Relaxed point defects in Ga2S2Sb (P3)

Each is one defect in a periodic cell, named by the atoms that it adds and removes. Nearby atoms may have rearranged, and its site needn't be the most stable one. Unless it was free, the lattice is the bulk crystal's, which may come from another functional.

Ga in place of one S atom (Ga73S71Sb36, charge -3), relaxed in r2SCAN+rVV10:
180
Lattice="10.7065 6.1814 0 0 12.3628 0 0 0 34.8512" pbc="T T T"
Ga 1.807 3.087 1.222
Ga 3.572 6.181 1.224
Ga 7.131 6.192 1.221
Ga 1.785 9.258 1.222
Ga 5.375 9.27 1.222
Ga 8.924 9.257 1.22
Ga 0.002 12.362 1.219
Ga 3.561 12.373 1.218
Ga 7.141 12.361 1.222
Ga 10.7 12.373 1.221
Ga 5.355 15.438 1.22
Ga 8.944 15.451 1.22
S 0.024 2.057 2.299
S 5.357 5.133 2.295
S 1.783 5.155 2.298
S 8.921 5.156 2.297
S 0.013 8.238 2.343
S 3.593 8.24 2.301
S 7.152 8.238 2.341
S 1.786 11.316 2.293
S 5.352 11.338 2.297
S 8.925 11.314 2.295
S 3.583 14.418 2.342
S 7.163 14.42 2.299
Sb 2.399 4.106 5.93
Sb 5.951 6.203 5.933
Sb 2.365 8.242 5.93
Sb 9.51 8.247 5.939
Sb 5.969 10.291 5.934
Sb 2.375 12.378 5.929
Sb 9.513 12.384 5.942
Sb 5.938 14.424 5.934
Sb 9.528 16.478 5.938
Sb 1.188 2.076 7.569
Sb 4.783 4.139 7.565
Sb 1.197 6.169 7.556
Sb 8.332 6.18 7.563
Sb 4.748 8.262 7.566
Sb 1.208 10.317 7.569
Sb 8.348 10.319 7.574
Sb 4.757 12.354 7.555
Sb 8.319 14.444 7.576
S 3.544 4.09 11.178
S 1.779 7.192 11.2
S 5.344 7.161 11.181
S 8.924 7.192 11.212
S 3.568 10.268 11.166
S 7.117 10.269 11.178
S 10.697 10.271 11.194
S 1.784 13.348 11.209
S 5.361 13.367 11.188
S 8.927 13.35 11.194
S 10.684 16.44 11.176
S 7.121 16.451 11.166
Ga 0.004 2.037 12.306
Ga 1.773 5.126 12.291
Ga 5.335 5.107 12.275
Ga 3.57 8.212 12.278
Ga 7.115 8.213 12.273
Ga 1.773 11.278 12.27
Ga 5.343 11.3 12.276
Ga 8.904 11.295 12.292
Ga 3.575 14.395 12.274
Ga 7.144 14.394 12.278
Ga 10.697 14.391 12.294
Ga 8.905 17.473 12.269
Ga 1.758 5.128 14.727
Ga 5.337 5.109 14.715
Ga 3.567 8.209 14.716
Ga 7.116 8.204 14.702
Ga 1.791 11.29 14.702
Ga 5.348 11.298 14.715
Ga 8.927 11.3 14.73
Ga 3.576 14.386 14.703
Ga 7.14 14.391 14.716
Ga 10.697 14.397 14.734
Ga 8.897 17.479 14.7
Ga 0.001 2.028 14.752
S 3.554 4.083 15.782
S 1.782 7.187 15.793
S 5.342 7.17 15.785
S 8.896 7.171 15.768
S 3.567 10.266 15.791
S 7.128 10.264 15.783
S 10.7 10.265 15.833
S 1.806 13.342 15.772
S 5.356 13.36 15.78
S 8.916 13.361 15.8
S 7.126 16.448 15.789
S 10.695 16.468 15.781
Ga 0.009 1.975 18.299
S 1.765 5.155 19.11
S 5.361 5.195 19.101
S 8.905 5.211 19.101
S 3.528 8.26 19.104
S 7.006 8.309 19.058
S 8.918 11.325 19.111
S 1.779 11.372 19.096
S 5.32 11.387 19.1
S 7.177 14.436 19.104
S 10.698 14.439 19.091
S 3.685 14.487 19.065
Ga 1.682 1.292 20.001
Ga 9.012 7.499 19.992
Ga 3.561 4.158 20.15
Ga 10.688 9.949 20.114
Ga 10.691 16.539 20.135
Ga 7.161 4.159 20.152
Ga 1.754 7.198 20.163
Ga 5.326 7.252 20.175
Ga 3.524 10.344 20.154
Ga 7.11 10.344 20.15
Ga 5.375 13.446 20.181
Ga 8.944 13.362 20.165
Ga 1.806 1.071 22.477
Ga 8.898 7.278 22.473
Ga 10.688 10.322 22.546
Ga 3.552 4.151 22.597
Ga 7.139 4.153 22.583
Ga 1.769 7.24 22.602
Ga 5.362 7.247 22.61
Ga 3.551 10.339 22.586
Ga 7.108 10.332 22.599
Ga 5.34 13.444 22.617
Ga 8.935 13.396 22.605
Ga 10.686 16.51 22.573
S 0.009 2.058 23.636
S 8.909 5.214 23.638
S 1.761 11.361 23.646
S 3.563 2.105 23.711
S 1.773 5.191 23.691
S 5.35 5.173 23.679
S 3.569 8.275 23.68
S 7.128 8.283 23.706
S 8.888 11.344 23.701
S 5.323 11.382 23.69
S 7.157 14.455 23.684
S 10.699 14.457 23.707
Sb 9.499 8.246 27.225
Sb 2.392 12.367 27.243
Sb 9.51 16.472 27.233
Sb 2.376 4.122 27.251
Sb 5.938 6.2 27.269
Sb 2.386 8.236 27.274
Sb 5.946 10.311 27.279
Sb 9.526 12.375 27.263
Sb 5.937 14.427 27.268
Sb 1.181 2.054 28.851
Sb 4.751 4.131 28.881
Sb 1.196 6.191 28.896
Sb 8.343 6.185 28.864
Sb 4.77 8.263 28.903
Sb 1.175 10.315 28.863
Sb 8.341 10.297 28.883
Sb 4.752 12.391 28.909
Sb 8.333 14.44 28.878
S 0.016 8.229 32.526
S 7.153 8.229 32.527
S 3.583 14.411 32.525
S 0.008 2.054 32.564
S 1.809 5.133 32.568
S 5.375 5.15 32.571
S 3.574 8.233 32.571
S 1.806 11.329 32.566
S 5.377 11.313 32.564
S 8.945 11.331 32.569
S 7.144 14.414 32.567
S 8.943 17.496 32.562
Ga 1.805 3.072 33.64
Ga 0.02 6.183 33.637
Ga 3.584 6.175 33.645
Ga 7.158 6.183 33.638
Ga 1.781 9.264 33.639
Ga 5.373 9.254 33.64
Ga 8.922 9.263 33.635
Ga 0.013 12.356 33.636
Ga 3.587 12.364 33.634
Ga 7.153 12.355 33.641
Ga 5.351 15.443 33.635
Ga 8.942 15.437 33.638

Ga in place of one S atom (Ga73S71Sb36, charge -2, atomic moments summing to 0.5 μB), loosely relaxed in r2SCAN+rVV10:
180
Lattice="10.7065 6.1814 0 0 12.3628 0 0 0 34.8512" pbc="T T T"
Ga 1.814 3.081 1.216
Ga 0.012 6.189 1.219
Ga 3.59 6.17 1.214
Ga 7.15 6.188 1.217
Ga 1.793 9.248 1.215
Ga 8.933 9.249 1.215
Ga 5.383 9.263 1.216
Ga 0.021 12.352 1.213
Ga 3.58 12.369 1.217
Ga 7.158 12.351 1.215
Ga 5.363 15.43 1.215
Ga 8.952 15.444 1.216
S 0.03 2.051 2.29
S 5.372 5.129 2.29
S 1.797 5.15 2.289
S 0.017 8.235 2.329
S 3.598 8.233 2.288
S 7.155 8.234 2.327
S 1.802 11.31 2.289
S 5.364 11.332 2.289
S 8.94 11.31 2.29
S 3.586 14.415 2.327
S 7.167 14.414 2.29
S 8.934 17.514 2.288
Sb 2.396 4.107 5.924
Sb 5.953 6.206 5.928
Sb 2.373 8.239 5.932
Sb 9.513 8.242 5.927
Sb 5.971 10.294 5.932
Sb 2.381 12.383 5.93
Sb 9.519 12.387 5.934
Sb 5.94 14.416 5.936
Sb 9.535 16.471 5.929
Sb 4.776 4.134 7.545
Sb 1.197 6.163 7.539
Sb 8.333 6.166 7.546
Sb 4.752 8.255 7.548
Sb 1.205 10.312 7.543
Sb 4.756 12.346 7.542
Sb 1.186 2.069 7.558
Sb 8.348 10.314 7.558
Sb 8.318 14.44 7.559
S 3.536 4.082 11.164
S 5.335 7.147 11.173
S 1.771 7.184 11.189
S 8.912 7.18 11.191
S 3.557 10.257 11.151
S 7.106 10.262 11.167
S 10.689 10.261 11.17
S 1.773 13.336 11.191
S 8.916 13.339 11.186
S 5.352 13.358 11.177
S 7.113 16.437 11.154
S 10.672 16.429 11.158
Ga 1.763 5.115 12.269
Ga 5.33 5.092 12.265
Ga 3.564 8.207 12.267
Ga 7.108 8.203 12.261
Ga 10.699 8.207 12.283
Ga 1.76 11.261 12.253
Ga 5.328 11.292 12.264
Ga 8.897 11.279 12.269
Ga 3.562 14.387 12.261
Ga 7.133 14.387 12.269
Ga 10.688 14.385 12.283
Ga 8.895 17.462 12.255
Ga 1.756 5.113 14.709
Ga 5.328 5.099 14.708
Ga 3.56 8.206 14.709
Ga 7.111 8.194 14.693
Ga 10.695 8.198 14.725
Ga 1.771 11.276 14.69
Ga 5.333 11.292 14.705
Ga 8.906 11.286 14.711
Ga 3.562 14.378 14.692
Ga 7.13 14.385 14.71
Ga 10.689 14.389 14.726
Ga 8.891 17.469 14.691
S 3.542 4.074 15.775
S 1.775 7.174 15.776
S 5.335 7.161 15.775
S 8.891 7.164 15.763
S 3.552 10.262 15.781
S 7.115 10.255 15.771
S 10.689 10.258 15.799
S 1.788 13.336 15.76
S 8.906 13.346 15.783
S 5.343 13.354 15.77
S 7.119 16.442 15.78
S 10.683 16.455 15.776
Ga 0.002 1.921 18.351
S 3.681 2.135 19.073
S 1.735 5.142 19.144
S 5.358 5.21 19.108
S 8.911 5.261 19.133
S 3.521 8.28 19.112
S 7.007 8.328 19.068
S 8.94 11.331 19.14
S 1.781 11.41 19.12
S 5.322 11.411 19.109
S 7.188 14.462 19.104
S 10.702 14.467 19.093
Ga 1.704 1.311 20.06
Ga 8.976 7.541 20.073
Ga 10.695 16.566 20.148
Ga 3.559 4.17 20.159
Ga 7.163 4.183 20.157
Ga 1.747 7.209 20.166
Ga 5.319 7.27 20.18
Ga 10.671 9.933 20.184
Ga 3.528 10.365 20.166
Ga 7.11 10.368 20.16
Ga 8.953 13.387 20.168
Ga 5.386 13.472 20.187
Ga 1.82 1.076 22.528
Ga 8.902 7.299 22.544
Ga 3.554 4.155 22.606
Ga 7.141 4.167 22.589
Ga 1.77 7.246 22.604
Ga 5.367 7.257 22.616
Ga 3.553 10.349 22.598
Ga 7.108 10.346 22.608
Ga 10.693 10.335 22.603
Ga 8.936 13.41 22.607
Ga 5.343 13.462 22.626
Ga 10.69 16.525 22.587
S 0.024 2.071 23.683
S 3.575 2.119 23.738
S 1.783 5.205 23.71
S 5.349 5.185 23.68
S 8.911 5.223 23.661
S 3.57 8.282 23.679
S 7.12 8.305 23.733
S 1.765 11.364 23.675
S 5.324 11.397 23.695
S 8.884 11.36 23.716
S 7.163 14.472 23.684
S 10.701 14.467 23.704
Sb 9.513 16.488 27.245
Sb 2.376 4.128 27.26
Sb 5.948 6.203 27.274
Sb 2.387 8.243 27.279
Sb 9.503 8.255 27.26
Sb 5.959 10.322 27.299
Sb 2.392 12.379 27.258
Sb 9.528 12.373 27.292
Sb 5.948 14.428 27.278
Sb 1.183 2.062 28.869
Sb 4.752 4.134 28.89
Sb 1.202 6.191 28.905
Sb 8.335 6.187 28.885
Sb 4.764 8.259 28.905
Sb 1.185 10.316 28.874
Sb 8.336 10.303 28.892
Sb 4.746 12.378 28.902
Sb 8.338 14.443 28.895
S 0.017 8.231 32.526
S 7.155 8.23 32.526
S 3.585 14.412 32.526
S 0.01 2.049 32.56
S 1.807 5.132 32.563
S 5.381 5.144 32.562
S 3.579 8.23 32.561
S 1.813 11.325 32.562
S 5.377 11.313 32.561
S 8.951 11.326 32.565
S 7.147 14.411 32.563
S 8.945 17.494 32.561
Ga 1.807 3.071 33.629
Ga 0.025 6.184 33.632
Ga 3.591 6.168 33.632
Ga 7.162 6.182 33.63
Ga 1.789 9.255 33.628
Ga 5.377 9.252 33.628
Ga 8.927 9.255 33.628
Ga 0.022 12.349 33.631
Ga 7.159 12.35 33.634
Ga 3.593 12.364 33.629
Ga 5.357 15.437 33.628
Ga 8.946 15.434 33.629

Sb in place of one Ga atom (Ga71S72Sb37, charge -2), loosely relaxed in r2SCAN+rVV10:
180
Lattice="10.7065 6.1814 0 0 12.3628 0 0 0 34.8512" pbc="T T T"
Sb 3.296 11.879 0.734
Ga 7.101 12.294 1.124
Ga 3.544 6.144 1.245
Ga 7.097 6.175 1.224
Ga 8.922 9.176 1.239
Ga 5.352 9.304 1.177
Ga 10.669 12.312 1.222
Ga 1.949 2.955 1.349
Ga 5.228 15.347 1.296
Ga 8.942 15.387 1.265
Ga 1.737 9.34 1.394
Ga 0.084 12.192 1.489
S 8.868 11.25 2.248
S 5.285 11.382 2.208
S 7.123 14.335 2.217
S 0.036 2.014 2.309
S 1.742 5.126 2.28
S 5.343 5.12 2.265
S 8.789 5.093 2.319
S 3.606 8.223 2.262
S 7.125 8.213 2.33
S 10.625 14.271 2.382
S 3.619 2.205 2.656
S 1.336 10.983 2.942
Sb 2.393 4.144 5.842
Sb 5.969 6.224 5.841
Sb 2.369 8.264 5.837
Sb 5.961 10.319 5.829
Sb 9.532 12.384 5.849
Sb 5.966 14.438 5.829
Sb 9.562 16.478 5.815
Sb 9.533 8.238 5.857
Sb 2.398 12.436 5.869
Sb 4.787 4.151 7.437
Sb 8.351 6.168 7.448
Sb 4.756 8.28 7.445
Sb 1.217 10.347 7.447
Sb 8.338 10.318 7.442
Sb 1.19 2.131 7.492
Sb 1.199 6.207 7.464
Sb 4.808 12.389 7.46
Sb 8.337 14.453 7.455
S 0.001 4.129 11.147
S 7.139 4.128 11.147
S 3.57 10.31 11.146
S 3.551 4.129 11.167
S 1.794 7.235 11.17
S 5.362 7.202 11.17
S 8.931 7.234 11.167
S 7.12 10.311 11.169
S 1.794 13.383 11.17
S 5.362 13.416 11.172
S 8.931 13.383 11.17
S 10.689 16.492 11.167
Ga 0.015 2.075 12.237
Ga 3.568 2.07 12.243
Ga 5.352 5.14 12.238
Ga 1.771 5.169 12.238
Ga 8.909 5.169 12.238
Ga -0.001 8.251 12.242
Ga 3.584 8.257 12.238
Ga 7.137 8.251 12.242
Ga 1.783 11.321 12.238
Ga 8.921 11.323 12.24
Ga 5.339 11.35 12.239
Ga 7.154 14.437 12.239
Ga 0.013 2.076 14.679
Ga 3.567 2.073 14.682
Ga 5.35 5.147 14.681
Ga 1.773 5.17 14.68
Ga 8.91 5.171 14.679
Ga 3.582 8.258 14.681
Ga 7.136 8.253 14.682
Ga 1.781 11.328 14.681
Ga 8.919 11.329 14.682
Ga 5.341 11.351 14.681
Ga 7.15 14.439 14.68
Ga 10.705 14.435 14.682
S 0.001 4.13 15.774
S 3.558 4.133 15.765
S 7.138 4.131 15.774
S 1.791 7.23 15.762
S 5.358 7.211 15.763
S 8.928 7.23 15.762
S 3.568 10.312 15.776
S 7.126 10.314 15.764
S 1.788 13.392 15.763
S 5.359 13.411 15.762
S 8.926 13.393 15.763
S 10.695 16.495 15.764
S 0.002 2.071 19.069
S 3.562 2.071 19.059
S 1.775 5.169 19.069
S 5.338 5.158 19.069
S 8.912 5.169 19.067
S 7.132 8.25 19.059
S 3.57 8.251 19.07
S 1.77 11.339 19.069
S 5.344 11.35 19.066
S 8.908 11.337 19.067
S 7.14 14.433 19.069
S 10.703 14.432 19.057
Ga 7.129 4.134 20.147
Ga 3.561 10.315 20.146
Ga 7.121 10.306 20.149
Ga 10.699 10.316 20.148
Ga 5.35 13.413 20.149
Ga 8.928 13.397 20.149
Ga 10.689 16.488 20.149
Ga 1.788 1.037 20.152
Ga 3.552 4.126 20.153
Ga 1.781 7.231 20.153
Ga 5.357 7.217 20.153
Ga 8.919 7.231 20.151
Ga 1.79 1.037 22.591
Ga 3.547 4.126 22.593
Ga 7.127 4.135 22.582
Ga 1.781 7.236 22.593
Ga 5.359 7.218 22.593
Ga 8.918 7.236 22.59
Ga 3.559 10.316 22.58
Ga 7.116 10.305 22.588
Ga 10.697 10.316 22.584
Ga 5.349 13.417 22.587
Ga 8.931 13.396 22.586
Ga 10.684 16.487 22.588
S 0.007 2.073 23.663
S 3.564 2.07 23.685
S 1.768 5.175 23.666
S 5.336 5.151 23.665
S 8.905 5.175 23.661
S 3.577 8.256 23.664
S 7.132 8.253 23.685
S 1.767 11.331 23.66
S 8.903 11.332 23.661
S 5.336 11.357 23.66
S 7.148 14.434 23.657
S 10.7 14.434 23.684
Sb 5.907 14.457 27.335
Sb 2.338 4.146 27.415
Sb 5.922 6.207 27.398
Sb 2.352 8.237 27.395
Sb 9.482 8.241 27.398
Sb 5.907 10.298 27.354
Sb 2.292 12.395 27.352
Sb 9.502 12.365 27.376
Sb 9.473 16.489 27.371
Sb 4.7 12.397 28.928
Sb 1.153 2.081 29.025
Sb 4.743 4.129 29.006
Sb 1.146 6.213 29.041
Sb 8.306 6.186 29.022
Sb 4.736 8.271 29.02
Sb 1.145 10.322 28.989
Sb 8.274 10.319 28.992
Sb 8.283 14.427 28.978
S 5.626 11.156 32.178
S 3.636 2.126 32.33
S 0.036 8.19 32.544
S 7.21 8.167 32.502
S 9.038 11.251 32.544
S 1.844 5.055 32.613
S 5.404 5.128 32.595
S 1.815 11.298 32.552
S 7.154 14.397 32.599
S 0.08 1.952 32.723
S 3.558 8.232 32.654
S 9.014 17.464 32.669
Ga 3.888 12.324 33.15
Ga 7.189 12.262 33.534
Ga 5.422 9.273 33.588
Ga 1.923 2.973 33.733
Ga 0.065 6.148 33.651
Ga 3.601 6.141 33.676
Ga 7.191 6.159 33.661
Ga 8.955 9.197 33.662
Ga 5.33 15.401 33.678
Ga 8.984 15.38 33.683
Ga 1.788 9.289 33.777
Ga 0.121 12.264 33.855

Sb in place of one Ga atom (Ga71S72Sb37, charge -1, atomic moments summing to 0.5 μB), loosely relaxed in r2SCAN+rVV10:
180
Lattice="10.7065 6.1814 0 0 12.3628 0 0 0 34.8512" pbc="T T T"
Sb 3.294 12.066 0.854
Ga 7.114 12.279 1.144
Ga 1.871 2.98 1.244
Ga 3.547 6.127 1.236
Ga 7.084 6.128 1.235
Ga 8.917 9.165 1.236
Ga 5.359 9.258 1.216
Ga 10.678 12.267 1.232
Ga 5.291 15.362 1.18
Ga 8.925 15.366 1.282
Ga 1.693 9.284 1.455
Ga 0.046 12.164 1.491
S 7.098 14.326 2.225
S 0.037 2 2.296
S 1.769 5.077 2.289
S 5.314 5.064 2.279
S 3.597 8.191 2.293
S 7.122 8.181 2.33
S 8.876 11.228 2.27
S 5.329 11.332 2.264
S 8.775 5.066 2.351
S 10.619 14.236 2.394
S 3.615 14.373 2.382
S 1.34 10.978 2.946
Sb 5.963 6.207 5.838
Sb 2.371 8.268 5.834
Sb 5.957 10.317 5.825
Sb 9.525 12.378 5.835
Sb 9.555 16.475 5.83
Sb 2.411 4.133 5.861
Sb 9.543 8.243 5.86
Sb 2.408 12.442 5.911
Sb 5.963 14.442 5.852
Sb 1.186 2.133 7.526
Sb 4.797 4.152 7.48
Sb 1.198 6.203 7.464
Sb 8.345 6.174 7.462
Sb 4.762 8.274 7.457
Sb 1.219 10.337 7.474
Sb 8.333 10.313 7.453
Sb 4.819 12.372 7.488
Sb 8.346 14.436 7.482
S 0.002 4.127 11.125
S 3.552 4.124 11.149
S 7.141 4.125 11.124
S 1.795 7.232 11.149
S 5.364 7.199 11.148
S 8.933 7.232 11.148
S 3.572 10.307 11.124
S 7.121 10.308 11.149
S 10.689 16.488 11.15
S 1.796 13.378 11.152
S 5.364 13.415 11.153
S 8.933 13.379 11.151
Ga 0.018 2.073 12.219
Ga 3.57 2.066 12.23
Ga 5.354 5.137 12.22
Ga 1.772 5.166 12.221
Ga 8.909 5.167 12.221
Ga 0.001 8.246 12.227
Ga 7.139 8.247 12.226
Ga 3.587 8.253 12.219
Ga 1.785 11.316 12.222
Ga 5.341 11.347 12.222
Ga 8.922 11.318 12.223
Ga 7.157 14.436 12.222
Ga 0.018 2.074 14.658
Ga 3.57 2.07 14.667
Ga 5.354 5.143 14.658
Ga 1.775 5.169 14.66
Ga 8.912 5.17 14.659
Ga 0.002 8.251 14.663
Ga 3.586 8.255 14.658
Ga 7.14 8.251 14.662
Ga 1.784 11.323 14.661
Ga 8.922 11.324 14.661
Ga 5.343 11.351 14.66
Ga 7.156 14.438 14.66
S 3.56 4.132 15.742
S 1.794 7.229 15.74
S 5.36 7.208 15.739
S 8.932 7.23 15.739
S 7.127 10.312 15.742
S 1.79 13.388 15.741
S 5.364 13.41 15.741
S 8.929 13.389 15.741
S 10.695 16.494 15.741
S 0.003 4.128 15.752
S 7.14 4.129 15.752
S 3.571 10.309 15.753
S 3.558 2.081 19.065
S 1.77 5.177 19.073
S 5.335 5.169 19.075
S 8.908 5.177 19.072
S 3.564 8.261 19.075
S 7.127 8.261 19.064
S 10.701 8.261 19.074
S 1.766 11.35 19.075
S 8.904 11.349 19.074
S 5.339 11.358 19.071
S 7.133 14.443 19.074
S 10.697 14.443 19.063
Ga 1.78 1.049 20.16
Ga 3.548 4.137 20.159
Ga 7.124 4.144 20.155
Ga 1.774 7.24 20.159
Ga 5.349 7.23 20.161
Ga 8.911 7.24 20.158
Ga 3.556 10.325 20.155
Ga 7.116 10.318 20.157
Ga 10.693 10.325 20.155
Ga 5.343 13.421 20.157
Ga 8.92 13.411 20.158
Ga 10.685 16.499 20.157
Ga 1.783 1.049 22.604
Ga 3.546 4.136 22.603
Ga 7.124 4.145 22.595
Ga 1.775 7.24 22.603
Ga 5.352 7.23 22.606
Ga 8.912 7.241 22.602
Ga 3.554 10.325 22.595
Ga 7.114 10.316 22.6
Ga 10.693 10.326 22.596
Ga 5.343 13.422 22.6
Ga 8.924 13.411 22.601
Ga 10.683 16.497 22.601
S 0.001 2.082 23.674
S 3.56 2.08 23.696
S 1.766 5.181 23.678
S 5.334 5.161 23.676
S 8.903 5.181 23.674
S 3.57 8.264 23.676
S 7.129 8.262 23.696
S 1.764 11.343 23.672
S 8.901 11.343 23.671
S 5.334 11.363 23.673
S 7.141 14.444 23.669
S 10.698 14.442 23.697
Sb 5.915 14.45 27.33
Sb 2.344 4.148 27.4
Sb 5.931 6.216 27.39
Sb 9.482 8.237 27.388
Sb 2.352 8.257 27.407
Sb 5.909 10.296 27.361
Sb 2.308 12.39 27.365
Sb 9.507 12.365 27.356
Sb 9.491 16.494 27.371
Sb 4.716 12.397 28.944
Sb 1.159 2.084 29.02
Sb 4.75 4.132 28.993
Sb 1.148 6.212 29.026
Sb 8.309 6.182 29.022
Sb 4.74 8.268 29.032
Sb 1.15 10.327 29.008
Sb 8.288 10.322 28.987
Sb 8.297 14.427 28.966
S 3.63 2.151 32.302
S 5.574 11.181 32.282
S 7.199 8.181 32.542
S 1.839 5.084 32.589
S 5.415 5.161 32.567
S 0.071 8.219 32.622
S 1.858 11.307 32.621
S 9.04 11.267 32.562
S 7.186 14.389 32.579
S 0.055 1.933 32.699
S 3.556 8.236 32.68
S 9.019 17.463 32.684
Ga 3.879 12.415 33.241
Ga 1.888 2.997 33.647
Ga 5.418 9.259 33.622
Ga 7.196 12.274 33.558
Ga 5.358 15.425 33.588
Ga 0.074 6.145 33.669
Ga 3.606 6.135 33.67
Ga 7.196 6.155 33.671
Ga 8.961 9.207 33.664
Ga 8.979 15.387 33.703
Ga 1.814 9.299 33.831
Ga 0.12 12.262 33.865

Sb in place of one S atom (Ga72S71Sb37, charge -1), loosely relaxed in r2SCAN+rVV10:
180
Lattice="10.7065 6.1814 0 0 12.3628 0 0 0 34.8512" pbc="T T T"
Ga 1.8 3.088 1.105
Ga 3.565 12.379 1.105
Ga 5.344 15.447 1.105
Ga 3.57 6.184 1.219
Ga 10.704 6.184 1.22
Ga 7.137 12.362 1.216
Ga 7.139 6.201 1.259
Ga 1.777 9.248 1.26
Ga 5.37 9.263 1.255
Ga 8.905 9.265 1.256
Ga 10.689 12.38 1.256
Ga 8.947 15.46 1.259
S 3.57 2.062 2.238
S 0.032 2.076 2.273
S 1.78 5.136 2.269
S 5.348 5.12 2.275
S 8.925 5.168 2.334
S 3.583 8.233 2.332
S 1.801 11.337 2.268
S 8.906 11.328 2.33
S 5.327 11.355 2.272
S 7.126 14.436 2.269
S 0 8.24 2.387
S 7.138 8.244 2.386
Sb 2.391 4.108 5.922
Sb 5.945 6.19 5.919
Sb 2.361 8.24 5.94
Sb 9.509 8.235 5.921
Sb 5.957 10.294 5.921
Sb 2.38 12.376 5.929
Sb 9.519 12.384 5.943
Sb 5.936 14.416 5.925
Sb 9.531 16.47 5.942
Sb 8.326 6.171 7.55
Sb 4.752 8.25 7.55
Sb 8.339 10.302 7.55
Sb 1.177 2.069 7.558
Sb 4.77 4.127 7.55
Sb 1.196 6.16 7.563
Sb 1.203 10.312 7.567
Sb 4.758 12.343 7.553
Sb 8.308 14.436 7.569
S 0 4.121 11.196
S 3.55 4.121 11.221
S 7.139 4.122 11.195
S 1.795 7.228 11.221
S 5.362 7.194 11.221
S 8.932 7.228 11.221
S 3.569 10.303 11.196
S 7.119 10.302 11.221
S 1.794 13.376 11.221
S 5.364 13.409 11.22
S 8.932 13.375 11.221
S 10.687 16.483 11.222
Ga 0.016 2.068 12.291
Ga 3.569 2.06 12.297
Ga 5.352 5.133 12.291
Ga 1.77 5.161 12.291
Ga 8.908 5.161 12.292
Ga 0 8.241 12.297
Ga 7.137 8.241 12.297
Ga 3.586 8.25 12.291
Ga 1.783 11.314 12.292
Ga 5.339 11.343 12.291
Ga 8.921 11.314 12.292
Ga 7.154 14.432 12.29
Ga 0.014 2.066 14.731
Ga 3.569 2.06 14.734
Ga 5.351 5.136 14.731
Ga 1.772 5.161 14.731
Ga 8.91 5.161 14.732
Ga 0 8.242 14.735
Ga 3.584 8.249 14.731
Ga 7.137 8.242 14.735
Ga 1.782 11.317 14.731
Ga 5.341 11.342 14.731
Ga 8.92 11.317 14.732
Ga 7.152 14.43 14.731
S 0 4.121 15.821
S 3.557 4.123 15.808
S 7.138 4.121 15.821
S 1.793 7.221 15.809
S 5.358 7.2 15.809
S 8.93 7.221 15.809
S 3.569 10.303 15.821
S 7.126 10.304 15.809
S 1.789 13.382 15.809
S 5.361 13.402 15.808
S 8.926 13.382 15.809
S 10.695 16.485 15.809
S 0.012 2.061 19.04
S 3.568 2.062 19.024
S 5.347 5.142 19.04
S 1.781 5.164 19.037
S 8.919 5.161 19.041
S 0 8.243 19.032
S 3.579 8.24 19.041
S 7.138 8.241 19.022
S 1.776 11.324 19.038
S 5.348 11.345 19.038
S 8.915 11.326 19.039
S 7.151 14.422 19.037
Ga 0.002 4.124 20.114
Ga 3.554 4.116 20.118
Ga 1.787 7.225 20.122
Ga 5.367 7.204 20.118
Ga 8.924 7.227 20.117
Ga 3.568 10.304 20.116
Ga 7.123 10.296 20.115
Ga 1.797 13.384 20.117
Ga 5.355 13.41 20.116
Ga 8.933 13.385 20.122
Ga 7.139 16.482 20.117
Ga 10.695 16.48 20.123
Ga 0.003 4.124 22.553
Ga 3.552 4.114 22.559
Ga 1.787 7.226 22.563
Ga 5.369 7.203 22.558
Ga 8.923 7.23 22.558
Ga 3.566 10.305 22.555
Ga 7.121 10.294 22.555
Ga 1.8 13.382 22.558
Ga 5.355 13.414 22.557
Ga 8.933 13.385 22.562
Ga 7.138 16.482 22.556
Ga 10.694 16.48 22.564
S 0.019 2.062 23.624
S 5.343 5.136 23.627
S 1.777 5.166 23.637
S 8.913 5.169 23.629
S 3.588 8.243 23.628
S 1.777 11.321 23.639
S 8.911 11.316 23.625
S 5.345 11.351 23.622
S 7.153 14.423 23.637
S 3.569 2.061 23.652
S 0 8.242 23.653
S 7.138 8.243 23.652
Sb 5.97 6.204 27.295
Sb 2.361 8.239 27.311
Sb 9.51 8.203 27.273
Sb 5.918 10.279 27.265
Sb 9.508 12.348 27.286
Sb 9.522 16.469 27.318
Sb 2.397 4.11 27.406
Sb 2.393 12.395 27.423
Sb 5.929 14.432 27.41
Sb 1.153 6.202 28.931
Sb 8.33 6.173 28.914
Sb 4.754 8.243 28.906
Sb 1.18 10.277 28.948
Sb 8.303 10.265 28.865
Sb 8.359 14.399 28.932
Sb 1.117 2.084 28.983
Sb 4.789 4.176 28.998
Sb 4.809 12.302 28.984
Sb 3.574 2.063 31.894
S 1.746 5.224 32.584
S 5.402 5.25 32.58
S 0 8.242 32.561
S 7.14 8.243 32.561
S 10.603 8.235 32.578
S 3.559 8.262 32.59
S 5.409 11.246 32.577
S 1.737 11.261 32.59
S 8.941 11.331 32.585
S 7.219 14.423 32.585
S 8.908 17.497 32.592
Ga 1.811 3.064 33.499
Ga 5.318 3.087 33.501
Ga 3.577 12.398 33.499
Ga 3.568 6.192 33.637
Ga 10.695 6.179 33.639
Ga 7.144 12.358 33.634
Ga 7.162 6.216 33.679
Ga 1.763 9.24 33.681
Ga 5.369 9.236 33.674
Ga 8.883 9.278 33.676
Ga 10.69 12.395 33.675
Ga 8.958 15.45 33.678
